Relaxed structures: Fm-3m YSe(100) on Fddd TiSi2(001)

6 cells of YSe(100) on 5 of TiSi2(001), with [01-1] along [310]; the film is strained by +1.8% and −2.4% in the plane and +0.3% along its normal. The learned potential PET-MAD placed the film on the substrate, for up to three pairs of terminations. DFT then relaxed up to 6 Å on each side of the interface, with the rest of the substrate held and the rest of the film rigid, and the same atoms of each slab alone.

The interface (30 Se, 60 Si, 30 Ti and 30 Y atoms), relaxed in r2SCAN+rVV10:
150
Lattice="-7.1555 4.1312 0 -9.4713 -8.2623 0 0 0 38.4" pbc="T T F"
Si -11.846 -6.775 6.643
Si -9.495 -5.621 6.645
Ti -11.874 -4.132 6.621
Ti -7.118 -4.132 6.621
Si -14.245 -2.644 6.643
Si -9.489 -2.644 6.643
Si -4.732 -2.644 6.643
Si -11.894 -1.49 6.645
Si -7.138 -1.49 6.645
Si -2.381 -1.49 6.645
Ti -9.517 -0.001 6.621
Ti -4.761 -0.001 6.621
Ti -0.004 -0.001 6.621
Si -7.131 1.488 6.643
Si -4.78 2.642 6.645
Ti -14.25 -4.132 8.724
Ti -9.493 -4.132 8.724
Ti -4.737 -4.132 8.724
Ti -7.136 -0.001 8.724
Ti -2.379 -0.001 8.724
Si -9.45 -6.886 8.752
Si -11.893 -5.511 8.751
Si -7.137 -5.511 8.751
Si -11.85 -2.755 8.752
Si -7.093 -2.755 8.752
Si -9.536 -1.38 8.751
Si -4.78 -1.38 8.751
Si -9.492 1.376 8.752
Si -4.736 1.376 8.752
Si -7.179 2.752 8.751
Ti -10.672 -6.197 10.859
Si -13.033 -4.793 10.857
Si -8.277 -4.793 10.857
Si -15.469 -3.47 10.857
Si -10.712 -3.47 10.857
Si -5.956 -3.47 10.857
Ti -13.071 -2.066 10.859
Ti -8.314 -2.066 10.859
Ti -3.558 -2.066 10.859
Si -10.676 -0.661 10.857
Si -5.919 -0.661 10.857
Si -1.163 -0.661 10.857
Si -8.355 0.661 10.857
Si -3.598 0.661 10.857
Ti -5.957 2.065 10.859
Ti -8.293 -6.198 12.987
Si -15.386 -4.809 12.976
Si -10.645 -4.804 12.997
Si -5.9 -4.806 12.974
Si -13.094 -3.459 12.997
Si -8.357 -3.455 12.979
Ti -10.687 -2.062 12.986
Ti -5.933 -2.073 12.966
Si -8.275 -0.681 12.963
Si -3.538 -0.672 12.972
Si -10.731 0.671 12.971
Si -5.993 0.68 12.962
Si -1.216 0.676 12.972
Ti -8.337 2.073 12.965
Ti -3.582 2.063 12.986
Ti -11.867 -4.13 15.128
Ti -7.12 -4.106 15.073
Si -4.708 -2.746 15.131
Si -7.152 -1.425 15.091
Si -2.402 -1.388 15.134
Si -11.915 -1.341 15.138
Ti -9.5 -0.015 15.062
Ti -4.768 0.016 15.063
Si -2.353 1.344 15.139
Si -7.117 1.429 15.084
Ti -7.148 4.114 15.066
Si -9.513 -5.55 15.165
Si -14.225 -2.71 15.168
Si -9.486 -2.735 15.181
Si -4.78 2.748 15.177
Si -4.834 -1.35 17.122
Ti -7.123 0.011 17.127
Si -9.43 1.337 17.128
Si -9.488 -7.008 17.232
Si -11.942 -5.634 17.194
Si -7.102 -5.386 17.224
Si -11.785 -2.628 17.186
Ti -9.552 -4.184 17.332
Ti -14.183 -4.075 17.345
Si -4.797 1.351 17.333
Ti -4.704 -4.077 17.401
Si -7.17 -2.776 17.377
Si -9.452 -1.323 17.368
Ti -2.411 -0.057 17.4
Si -7.091 2.795 17.351
Y -12.927 -5.975 19.817
Y -10.842 -2.352 19.818
Y -5.416 -1.082 19.788
Y -8.911 0.967 19.799
Y -9.312 -8.028 19.908
Y -7.306 -4.429 19.902
Se -10.087 -5.137 20.109
Se -4.542 -3.794 20.129
Se -13.685 -3.191 20.1
Se -2.612 -0.417 20.122
Se -8.117 -1.729 20.386
Se -6.197 1.639 20.355
Se -12.856 -5.889 22.935
Se -10.921 -2.447 22.94
Se -9.299 -7.939 22.952
Y -10.086 -5.173 22.997
Se -7.319 -4.53 22.956
Y -4.57 -3.851 23.009
Y -13.691 -3.169 22.993
Se -5.349 -1.075 22.974
Y -2.575 -0.347 23.007
Se -8.953 1.004 22.976
Y -8.138 -1.773 23.11
Y -6.166 1.7 23.096
Y -9.291 -7.954 25.894
Y -12.869 -5.889 25.894
Se -10.098 -5.2 25.894
Y -7.327 -4.512 25.894
Se -4.556 -3.823 25.894
Se -13.676 -3.135 25.894
Y -10.905 -2.446 25.894
Se -8.134 -1.758 25.894
Y -5.362 -1.069 25.894
Se -2.591 -0.381 25.894
Y -8.94 0.997 25.894
Se -6.169 1.685 25.894
Se -9.292 -7.956 28.686
Se -12.869 -5.89 28.686
Se -7.327 -4.513 28.686
Se -10.905 -2.448 28.686
Se -5.362 -1.071 28.686
Se -8.94 0.995 28.686
Y -10.099 -5.204 28.834
Y -4.556 -3.827 28.834
Y -13.677 -3.138 28.834
Y -8.134 -1.761 28.834
Y -2.592 -0.384 28.834
Y -6.17 1.682 28.834
Y -9.294 -7.954 31.411
Y -12.871 -5.889 31.411
Y -7.329 -4.512 31.411
Y -10.907 -2.446 31.411
Y -5.364 -1.069 31.411
Y -8.942 0.997 31.411
Se -10.099 -5.2 31.811
Se -4.557 -3.823 31.811
Se -13.677 -3.134 31.811
Se -8.135 -1.757 31.811
Se -2.592 -0.38 31.811
Se -6.17 1.685 31.811

The strained slab of Fm-3m YSe(100) alone (30 Se and 30 Y atoms), relaxed in r2SCAN+rVV10:
60
Lattice="-7.1555 4.1312 0 -9.4713 -8.2623 0 0 0 25.6" pbc="T T F"
Se -10.09 -5.193 6.833
Se -4.548 -3.815 6.833
Se -13.668 -3.127 6.832
Se -8.126 -1.75 6.833
Se -2.583 -0.372 6.833
Se -6.161 1.693 6.832
Y -9.283 -7.946 7.286
Y -12.861 -5.881 7.286
Y -7.319 -4.504 7.286
Y -10.896 -2.438 7.286
Y -5.354 -1.061 7.286
Y -8.932 1.004 7.286
Y -10.088 -5.194 9.82
Y -4.546 -3.817 9.821
Y -13.667 -3.129 9.82
Y -8.124 -1.752 9.82
Y -2.582 -0.374 9.82
Y -6.159 1.691 9.82
Se -9.282 -7.948 10.017
Se -12.859 -5.883 10.017
Se -7.317 -4.506 10.017
Se -10.895 -2.44 10.017
Se -5.353 -1.063 10.017
Se -8.93 1.003 10.017
Y -9.281 -7.947 12.808
Y -12.859 -5.882 12.808
Se -10.088 -5.193 12.808
Y -7.316 -4.505 12.808
Se -4.545 -3.816 12.808
Se -13.665 -3.128 12.808
Y -10.894 -2.439 12.808
Se -8.123 -1.751 12.808
Y -5.352 -1.062 12.808
Se -2.581 -0.374 12.808
Y -8.93 1.003 12.808
Se -6.158 1.692 12.808
Se -9.281 -7.949 15.599
Se -12.859 -5.884 15.599
Se -7.316 -4.506 15.599
Se -10.894 -2.441 15.599
Se -5.352 -1.064 15.599
Se -8.93 1.002 15.599
Y -10.088 -5.197 15.747
Y -4.546 -3.82 15.747
Y -13.666 -3.131 15.747
Y -8.124 -1.754 15.747
Y -2.581 -0.377 15.747
Y -6.159 1.688 15.747
Y -9.283 -7.947 18.324
Y -12.861 -5.882 18.324
Y -7.319 -4.505 18.324
Y -10.896 -2.439 18.324
Y -5.354 -1.062 18.324
Y -8.932 1.004 18.324
Se -10.089 -5.193 18.725
Se -4.546 -3.816 18.725
Se -13.667 -3.127 18.725
Se -8.124 -1.75 18.725
Se -2.582 -0.373 18.725
Se -6.16 1.692 18.725
